Relaxed structures from a DFT study of Fe on Si's site at the Frank partial of interstitial type in Si (Fd-3m)

They can include metastable forms and reference structures, such as a clean host or a free molecule. Learned potentials proposed many of the starting structures, and made any amorphous part.

The defect in the dipole's cell (FeSi623, charge -2, net moment 2 μB), relaxed in r2SCAN:
624
Lattice="20.0514 -20.3168 -0.0005 20.2121 20.3168 -0.0013 0 0 15.3992" pbc="T T T"
Si 25.35 -12.398 0.018
Si 18.645 -9.756 0.019
Si 14.109 -9.152 0.008
Si 20.896 -9.007 0.036
Si 14.137 -6.76 0.043
Si 32.277 -3.881 0.003
Si 25.574 6.784 0.032
Si 18.806 9.02 0.035
Si 25.593 9.176 -0.001
Si 21.056 9.769 0.014
Si 14.336 12.398 0.021
Si 25.37 -10.055 0.051
Si 27.655 -9.529 0.091
Si 27.657 -7.149 0.1
Si 20.935 -6.654 0.07
Si 29.916 -6.56 0.102
Si 23.218 -5.965 0.085
Si 16.372 -5.891 0.064
Si 29.962 -4.166 0.129
Si 23.284 -3.585 0.116
Si 16.395 -3.512 0.112
Si 25.586 -2.889 0.13
Si 11.808 -2.805 0.119
Si 18.675 -2.735 0.117
Si 21.056 2.748 0.112
Si 27.93 2.878 0.108
Si 23.334 3.525 0.098
Si 16.461 3.604 0.13
Si 23.342 5.907 0.055
Si 16.502 5.98 0.092
Si 9.777 6.558 0.126
Si 18.782 6.669 0.07
Si 12.042 7.14 0.111
Si 12.04 9.521 0.092
Si 14.324 10.055 0.054
Si 25.718 -0.466 0.193
Si 18.734 -0.364 0.178
Si 21.015 0.375 0.169
Si 14.173 2.896 0.161
Si 9.756 4.162 0.174
Si 28.033 0.398 0.329
Si 14.184 0.477 0.275
Si 11.922 -0.292 0.426
Si 31.433 1.429 1.446
Si 8.293 -1.337 1.478
Si 6.005 -1.136 1.605
Si 33.708 -1.128 1.686
Si 5.942 1.125 1.66
Si 33.691 1.143 1.678
Si 3.83 1.952 1.747
Si 37.776 1.977 1.744
Si 22.07 18.35 1.741
Si 19.716 -19.147 1.761
Si 17.541 -15.996 1.849
Si 6.396 -4.767 1.843
Si 8.514 -3.632 1.844
Si 35.822 -1.943 1.767
Si 22.131 16.007 1.84
Si 19.919 19.157 1.764
Si 24.109 -16.065 1.875
Si 19.738 -15.206 1.864
Si 26.438 -13.255 1.942
Si 13.08 -13.18 1.881
Si 19.743 -12.873 1.903
Si 15.26 -12.213 1.898
Si 21.979 -12.146 1.921
Si 15.271 -9.857 1.93
Si 10.806 -9.561 1.897
Si 17.501 -9.008 1.948
Si 10.866 -7.186 1.891
Si 33.337 -4.753 1.916
Si 35.627 -4.247 1.883
Si 31.215 3.695 1.877
Si 6.355 4.736 1.9
Si 33.311 4.818 1.861
Si 28.839 7.224 1.89
Si 22.206 9.029 1.941
Si 28.894 9.597 1.895
Si 24.435 9.886 1.922
Si 17.708 12.155 1.92
Si 24.443 12.245 1.888
Si 19.944 12.883 1.899
Si 26.628 13.223 1.868
Si 19.936 15.215 1.86
Si 28.741 -10.445 2.021
Si 22.009 -9.81 1.958
Si 24.285 -9.184 1.977
Si 31.002 -7.495 2.018
Si 24.318 -6.819 2.008
Si 17.527 -6.646 1.984
Si 26.599 -6.205 2.027
Si 12.982 -6.018 1.972
Si 19.792 -5.875 1.998
Si 12.979 -3.585 2.034
Si 19.837 -3.511 2.033
Si 22.131 -2.784 2.041
Si 15.239 -2.729 2.044
Si 24.5 2.744 2.022
Si 19.898 3.528 2.033
Si 26.744 3.627 2.018
Si 19.927 5.892 1.997
Si 26.728 6.055 1.966
Si 13.111 6.205 2.039
Si 22.19 6.666 1.976
Si 15.392 6.825 2.014
Si 8.692 7.493 2.036
Si 15.414 9.188 1.981
Si 17.69 9.819 1.957
Si 10.955 10.443 2.018
Si 13.257 13.245 1.954
Si 26.659 -3.799 2.054
Si 28.939 -3.159 2.094
Si 22.203 -0.408 2.074
Si 24.501 0.344 2.088
Si 17.589 0.424 2.109
Si 17.609 2.799 2.056
Si 10.792 3.154 2.134
Si 13.073 3.799 2.076
Si 15.32 -0.335 2.17
Si 28.946 -0.727 2.351
Si 10.875 0.718 2.428
Si 8.818 -0.066 3.341
Si 30.939 0.119 3.316
Si 5.024 -1.927 3.553
Si 32.561 -1.575 3.637
Si 7.137 1.594 3.584
Si 34.668 1.948 3.604
Si 20.737 -18.346 3.693
Si 2.866 -1.161 3.658
Si 36.828 -1.142 3.689
Si 2.826 1.153 3.672
Si 36.813 1.173 3.684
Si 18.914 18.355 3.7
Si 20.817 -16.002 3.785
Si 23.036 -15.267 3.803
Si 16.459 -15.221 3.785
Si 23.071 -12.952 3.843
Si 16.422 -12.898 3.819
Si 18.636 -12.095 3.833
Si 11.951 -10.218 3.825
Si 9.716 -6.533 3.807
Si 5.189 -4.216 3.76
Si 9.739 -4.146 3.792
Si 32.258 -3.866 3.827
Si 7.439 3.878 3.822
Si 29.967 4.194 3.799
Si 34.505 4.24 3.775
Si 29.982 6.574 3.811
Si 32.113 7.737 3.806
Si 27.746 10.254 3.82
Si 21.059 12.111 3.827
Si 27.798 12.616 3.8
Si 23.273 12.92 3.809
Si 16.618 12.956 3.846
Si 23.231 15.242 3.771
Si 16.647 15.271 3.807
Si 18.862 16.011 3.785
Si 25.352 -12.395 3.867
Si 25.372 -10.052 3.901
Si 18.646 -9.754 3.87
Si 27.658 -9.523 3.942
Si 14.111 -9.15 3.858
Si 20.897 -9.008 3.886
Si 14.138 -6.759 3.894
Si 20.93 -6.656 3.92
Si 23.21 -5.97 3.935
Si 16.374 -5.89 3.913
Si 27.914 2.833 3.944
Si 23.333 3.523 3.941
Si 23.341 5.906 3.903
Si 16.503 5.979 3.941
Si 18.782 6.669 3.919
Si 25.569 6.79 3.885
Si 18.806 9.02 3.884
Si 25.59 9.181 3.852
Si 12.04 9.521 3.941
Si 21.056 9.77 3.864
Si 14.327 10.048 3.908
Si 14.341 12.388 3.876
Si 27.662 -7.142 3.951
Si 29.927 -6.562 3.961
Si 29.948 -4.167 3.998
Si 23.267 -3.593 3.966
Si 16.397 -3.51 3.96
Si 25.556 -2.887 3.982
Si 11.808 -2.805 3.97
Si 18.678 -2.734 3.962
Si 18.747 -0.363 4.016
Si 21.034 0.375 3.997
Si 21.056 2.748 3.958
Si 14.173 2.895 4.009
Si 16.461 3.604 3.978
Si 9.754 4.161 4.024
Si 9.776 6.557 3.976
Si 12.041 7.14 3.961
Si 25.575 -0.463 4.072
Si 14.184 0.476 4.122
Si 27.842 0.307 4.182
Si 11.922 -0.293 4.274
Si 8.287 -1.337 5.329
Si 31.396 1.36 5.33
Si 5.997 -1.136 5.459
Si 5.932 1.125 5.516
Si 33.68 1.158 5.502
Si 19.74 -19.147 5.627
Si 35.843 -1.943 5.624
Si 33.738 -1.105 5.575
Si 3.816 1.951 5.607
Si 37.81 1.982 5.618
Si 22.075 18.349 5.597
Si 19.926 19.158 5.624
Si 24.106 -16.066 5.726
Si 17.55 -15.991 5.705
Si 19.745 -15.204 5.718
Si 13.069 -13.198 5.729
Si 15.253 -12.223 5.748
Si 10.805 -9.561 5.748
Si 10.867 -7.187 5.742
Si 6.394 -4.766 5.696
Si 35.628 -4.245 5.729
Si 8.513 -3.631 5.695
Si 31.185 3.656 5.698
Si 6.353 4.736 5.75
Si 33.299 4.793 5.706
Si 28.832 7.225 5.742
Si 28.892 9.596 5.745
Si 24.442 12.248 5.74
Si 26.627 13.224 5.721
Si 19.94 15.215 5.713
Si 22.134 16.007 5.693
Si 26.436 -13.255 5.792
Si 19.746 -12.871 5.755
Si 21.982 -12.146 5.772
Si 15.265 -9.865 5.781
Si 22.008 -9.81 5.808
Si 24.285 -9.184 5.828
Si 17.496 -9.014 5.798
Si 17.521 -6.651 5.835
Si 12.982 -6.017 5.822
Si 19.785 -5.88 5.848
Si 33.333 -4.732 5.752
Si 19.926 5.892 5.845
Si 26.725 6.041 5.81
Si 22.188 6.665 5.825
Si 22.205 9.029 5.791
Si 15.416 9.184 5.833
Si 17.691 9.817 5.808
Si 24.433 9.89 5.773
Si 17.711 12.153 5.772
Si 19.946 12.882 5.751
Si 13.256 13.258 5.796
Si 28.741 -10.445 5.87
Si 31.005 -7.499 5.873
Si 24.313 -6.821 5.857
Si 26.594 -6.204 5.877
Si 26.636 -3.796 5.904
Si 12.981 -3.585 5.883
Si 19.826 -3.516 5.884
Si 28.913 -3.151 5.949
Si 22.115 -2.789 5.893
Si 15.24 -2.729 5.892
Si 22.152 -0.413 5.94
Si 24.482 2.742 5.875
Si 17.608 2.799 5.903
Si 19.896 3.527 5.879
Si 26.737 3.604 5.86
Si 13.074 3.798 5.926
Si 13.112 6.204 5.888
Si 15.394 6.822 5.865
Si 8.691 7.492 5.885
Si 10.958 10.439 5.869
Si 15.322 -0.335 6.014
Si 24.421 0.345 5.971
Si 17.592 0.423 5.95
Si 10.793 3.153 5.983
Si 28.834 -0.707 6.208
Si 10.88 0.717 6.277
Si 8.824 -0.066 7.187
Si 30.859 0.081 7.182
Si 5.018 -1.925 7.409
Si 7.145 1.595 7.429
Si 32.527 -1.579 7.487
Si 2.858 -1.161 7.52
Si 2.815 1.153 7.539
Si 36.79 1.174 7.529
Si 34.638 1.946 7.456
Si 20.723 -18.348 7.572
Si 20.815 -16.004 7.641
Si 16.453 -15.225 7.636
Si 5.188 -4.215 7.612
Si 9.742 -4.147 7.641
Si 36.826 -1.141 7.554
Si 29.958 4.173 7.64
Si 34.495 4.239 7.627
Si 27.8 12.613 7.65
Si 23.23 15.244 7.625
Si 18.86 16.012 7.635
Si 18.913 18.357 7.559
Si 23.035 -15.268 7.655
Si 23.069 -12.954 7.695
Si 16.417 -12.902 7.67
Si 25.351 -12.397 7.718
Si 18.632 -12.099 7.683
Si 11.95 -10.225 7.674
Si 18.642 -9.757 7.72
Si 14.107 -9.154 7.708
Si 20.893 -9.012 7.736
Si 14.136 -6.762 7.744
Si 9.717 -6.534 7.656
Si 32.252 -3.873 7.672
Si 7.44 3.88 7.671
Si 29.981 6.56 7.653
Si 25.567 6.784 7.73
Si 32.11 7.728 7.656
Si 18.806 9.02 7.736
Si 25.591 9.176 7.698
Si 21.056 9.769 7.715
Si 27.746 10.251 7.671
Si 21.058 12.111 7.68
Si 14.34 12.398 7.722
Si 23.272 12.921 7.662
Si 16.619 12.959 7.695
Si 16.644 15.274 7.658
Si 25.371 -10.054 7.751
Si 27.657 -9.525 7.791
Si 27.657 -7.143 7.8
Si 20.924 -6.66 7.77
Si 29.921 -6.561 7.809
Si 23.204 -5.975 7.785
Si 16.371 -5.893 7.764
Si 29.939 -4.164 7.843
Si 23.252 -3.598 7.817
Si 16.392 -3.513 7.811
Si 25.537 -2.891 7.836
Si 11.81 -2.805 7.819
Si 18.671 -2.737 7.814
Si 21.045 2.747 7.809
Si 27.895 2.823 7.797
Si 23.32 3.526 7.792
Si 16.463 3.602 7.829
Si 23.336 5.907 7.753
Si 16.504 5.977 7.792
Si 9.777 6.557 7.825
Si 18.783 6.667 7.77
Si 12.043 7.137 7.81
Si 12.042 9.517 7.79
Si 14.326 10.053 7.754
Si 25.528 -0.469 7.931
Si 18.723 -0.366 7.871
Si 20.995 0.375 7.856
Si 14.174 2.895 7.859
Si 9.756 4.161 7.873
Si 14.19 0.476 7.971
Si 11.927 -0.293 8.123
Si 27.786 0.3 8.057
Si 8.296 -1.337 9.175
Si 31.363 1.353 9.173
Si 6.008 -1.136 9.306
Si 33.696 -1.106 9.44
Si 5.947 1.125 9.363
Si 33.645 1.155 9.356
Si 19.684 -19.147 9.494
Si 6.396 -4.766 9.544
Si 8.515 -3.631 9.543
Si 35.81 -1.937 9.478
Si 3.836 1.953 9.453
Si 37.733 1.972 9.499
Si 31.175 3.649 9.543
Si 22.129 16.009 9.544
Si 22.056 18.352 9.457
Si 19.9 19.158 9.493
Si 24.11 -16.064 9.576
Si 17.534 -16 9.561
Si 19.734 -15.21 9.569
Si 26.438 -13.255 9.642
Si 13.064 -13.205 9.58
Si 19.738 -12.877 9.606
Si 15.247 -12.228 9.598
Si 21.975 -12.15 9.622
Si 15.262 -9.869 9.63
Si 10.804 -9.565 9.597
Si 17.493 -9.017 9.648
Si 10.867 -7.19 9.59
Si 33.33 -4.732 9.603
Si 35.623 -4.243 9.578
Si 6.356 4.737 9.6
Si 33.29 4.783 9.561
Si 28.836 7.208 9.591
Si 22.206 9.028 9.642
Si 28.895 9.585 9.593
Si 24.434 9.886 9.621
Si 17.707 12.156 9.625
Si 24.444 12.245 9.588
Si 19.943 12.884 9.602
Si 26.628 13.224 9.569
Si 13.254 13.258 9.645
Si 19.934 15.217 9.566
Si 28.741 -10.446 9.719
Si 22.004 -9.815 9.658
Si 24.28 -9.189 9.678
Si 31.005 -7.505 9.717
Si 24.308 -6.826 9.707
Si 17.518 -6.654 9.685
Si 26.589 -6.211 9.728
Si 12.981 -6.018 9.672
Si 19.781 -5.884 9.699
Si 12.981 -3.586 9.734
Si 19.82 -3.52 9.736
Si 22.107 -2.793 9.746
Si 15.239 -2.729 9.745
Si 24.468 2.742 9.724
Si 19.896 3.527 9.735
Si 26.72 3.61 9.707
Si 19.926 5.891 9.698
Si 26.72 6.042 9.657
Si 13.112 6.204 9.739
Si 22.189 6.664 9.678
Si 15.394 6.824 9.714
Si 8.692 7.492 9.734
Si 15.415 9.188 9.681
Si 17.69 9.819 9.659
Si 10.958 10.435 9.715
Si 26.628 -3.804 9.751
Si 28.903 -3.157 9.795
Si 22.122 -0.416 9.79
Si 24.377 0.345 9.819
Si 17.59 0.423 9.812
Si 17.608 2.798 9.757
Si 10.794 3.154 9.832
Si 13.075 3.798 9.775
Si 15.321 -0.335 9.871
Si 28.823 -0.713 10.042
Si 10.882 0.717 10.126
Si 8.827 -0.068 11.038
Si 30.818 0.113 11.049
Si 5.029 -1.928 11.252
Si 7.15 1.595 11.281
Si 20.74 -18.346 11.4
Si 32.482 -1.567 11.363
Si 2.873 -1.161 11.361
Si 36.759 -1.145 11.432
Si 2.829 1.153 11.374
Si 36.68 1.169 11.414
Si 34.485 1.903 11.387
Si 18.863 18.361 11.421
Si 20.817 -16.004 11.488
Si 23.036 -15.267 11.504
Si 16.43 -15.241 11.488
Si 23.07 -12.953 11.543
Si 16.404 -12.915 11.522
Si 18.622 -12.107 11.534
Si 11.951 -10.227 11.522
Si 9.716 -6.534 11.504
Si 5.189 -4.217 11.46
Si 9.741 -4.147 11.49
Si 32.249 -3.869 11.521
Si 7.442 3.88 11.521
Si 29.962 4.152 11.498
Si 34.469 4.21 11.489
Si 29.987 6.546 11.505
Si 32.108 7.725 11.507
Si 25.592 9.176 11.548
Si 27.748 10.249 11.516
Si 21.059 12.111 11.528
Si 27.8 12.612 11.496
Si 23.273 12.919 11.509
Si 16.612 12.963 11.547
Si 23.231 15.241 11.471
Si 16.635 15.279 11.512
Si 18.85 16.015 11.486
Si 25.351 -12.398 11.567
Si 25.37 -10.055 11.6
Si 18.637 -9.764 11.57
Si 27.655 -9.529 11.64
Si 14.107 -9.155 11.558
Si 20.889 -9.016 11.586
Si 27.658 -7.15 11.648
Si 14.136 -6.762 11.594
Si 20.921 -6.665 11.621
Si 23.201 -5.979 11.636
Si 16.371 -5.893 11.615
Si 27.884 2.829 11.635
Si 23.34 5.906 11.606
Si 16.503 5.979 11.642
Si 18.783 6.668 11.62
Si 25.57 6.785 11.581
Si 18.806 9.02 11.585
Si 12.04 9.519 11.64
Si 21.056 9.769 11.564
Si 14.325 10.054 11.604
Si 14.335 12.398 11.573
Si 29.923 -6.579 11.651
Si 29.943 -4.19 11.674
Si 23.251 -3.605 11.668
Si 16.394 -3.513 11.663
Si 25.536 -2.902 11.686
Si 11.809 -2.805 11.669
Si 18.673 -2.736 11.668
Si 18.733 -0.365 11.732
Si 21.013 0.375 11.726
Si 21.051 2.747 11.664
Si 14.173 2.896 11.71
Si 23.328 3.524 11.652
Si 16.461 3.604 11.68
Si 9.757 4.162 11.723
Si 9.777 6.558 11.675
Si 12.043 7.139 11.66
Si 25.486 -0.483 11.759
Si 27.709 0.314 11.837
Si 14.187 0.477 11.824
Si 11.925 -0.292 11.975
Si 8.296 -1.338 13.026
Si 6.008 -1.136 13.155
Si 5.945 1.125 13.21
Si 31.042 1.187 13.225
Si 19.716 -19.149 13.314
Si 33.407 1.122 13.293
Si 3.832 1.952 13.298
Si 37.776 1.973 13.304
Si 22.072 18.348 13.292
Si 19.923 19.156 13.318
Si 24.109 -16.065 13.425
Si 17.54 -16 13.403
Si 19.737 -15.207 13.415
Si 13.05 -13.223 13.432
Si 15.236 -12.236 13.448
Si 10.805 -9.562 13.444
Si 10.866 -7.188 13.438
Si 6.396 -4.768 13.393
Si 35.61 -4.235 13.431
Si 8.515 -3.633 13.393
Si 35.707 -1.921 13.354
Si 33.55 -1.135 13.391
Si 31.138 3.559 13.406
Si 6.355 4.736 13.449
Si 33.253 4.757 13.41
Si 28.842 7.217 13.436
Si 28.895 9.591 13.439
Si 24.444 12.245 13.437
Si 19.943 12.883 13.449
Si 26.629 13.222 13.417
Si 19.934 15.216 13.411
Si 22.131 16.006 13.391
Si 26.437 -13.256 13.491
Si 19.741 -12.874 13.453
Si 21.978 -12.147 13.471
Si 15.26 -9.874 13.48
Si 22.007 -9.811 13.507
Si 24.285 -9.185 13.527
Si 17.492 -9.018 13.498
Si 17.521 -6.654 13.535
Si 12.981 -6.018 13.521
Si 19.786 -5.881 13.55
Si 33.322 -4.732 13.459
Si 19.927 5.892 13.548
Si 26.73 6.046 13.507
Si 22.189 6.666 13.528
Si 22.206 9.029 13.491
Si 15.414 9.188 13.531
Si 17.69 9.818 13.507
Si 24.435 9.886 13.471
Si 17.708 12.155 13.471
Si 13.247 13.259 13.495
Si 28.74 -10.447 13.57
Si 30.999 -7.504 13.572
Si 24.317 -6.82 13.556
Si 26.6 -6.207 13.575
Si 26.66 -3.798 13.595
Si 12.979 -3.585 13.583
Si 19.829 -3.516 13.588
Si 28.946 -3.149 13.606
Si 22.121 -2.788 13.6
Si 15.238 -2.728 13.595
Si 24.493 2.742 13.58
Si 17.608 2.799 13.607
Si 19.897 3.528 13.586
Si 26.744 3.614 13.566
Si 13.074 3.799 13.626
Si 13.111 6.206 13.589
Si 15.393 6.825 13.564
Si 8.691 7.491 13.584
Si 10.956 10.437 13.567
Si 28.906 -0.682 13.663
Si 22.169 -0.411 13.659
Si 15.319 -0.335 13.721
Si 24.449 0.343 13.7
Si 17.588 0.424 13.663
Si 10.794 3.155 13.683
Si 10.88 0.718 13.976
Si 8.825 -0.067 14.888
Si 5.027 -1.927 15.101
Si 7.147 1.595 15.13
Si 34.586 1.926 15.135
Si 20.737 -18.347 15.242
Si 2.869 -1.161 15.207
Si 36.809 -1.147 15.235
Fe 30.437 0.009 15.199
Si 2.826 1.153 15.222
Si 36.753 1.168 15.207
Si 18.901 18.356 15.242
Si 20.817 -16.004 15.334
Si 16.439 -15.231 15.33
Si 5.189 -4.217 15.309
Si 9.74 -4.147 15.341
Si 32.272 -1.564 15.311
Si 34.481 4.223 15.319
Si 27.8 12.612 15.347
Si 23.231 15.241 15.32
Si 18.854 16.012 15.332
Si 23.036 -15.267 15.352
Si 23.069 -12.954 15.392
Si 16.414 -12.906 15.366
Si 18.629 -12.099 15.381
Si 11.951 -10.219 15.372
Si 9.717 -6.535 15.354
Si 7.441 3.879 15.371
Si 29.99 4.198 15.361
Si 29.99 6.574 15.356
Si 32.113 7.738 15.358
Si 27.749 10.249 15.366
Si 21.058 12.111 15.377
Si 23.273 12.919 15.359
Si 16.615 12.961 15.392
Si 16.637 15.276 15.354
